Relaxed crystal structures

Cu2Be (I4/mmm), relaxed in PBEsol:
{"group": "I4/mmm", "cell": {"a": 2.664, "c": 8.501}, "sites": [["Be", "2a", 0, 0, 0], ["Cu", "4e", 0, 0, 0.3473]]}

NiBe2 (I4/mmm), relaxed in PBEsol:
{"group": "I4/mmm", "cell": {"a": 2.598, "c": 7.476}, "sites": [["Ni", "2a", 0, 0, 0], ["Be", "4e", 0, 0, 0.3321]]}

Mg2Zr (I4/mmm), relaxed in PBEsol:
{"group": "I4/mmm", "cell": {"a": 3.142, "c": 13.167}, "sites": [["Zr", "2a", 0, 0, 0], ["Mg", "4e", 0, 0, 0.3338]]}

ZrCd2 (I4/mmm), relaxed in r2SCAN:
{"group": "I4/mmm", "cell": {"a": 3.15, "c": 12.789}, "sites": [["Zr", "2a", 0, 0, 0], ["Cd", "4e", 0, 0, 0.3308]]}
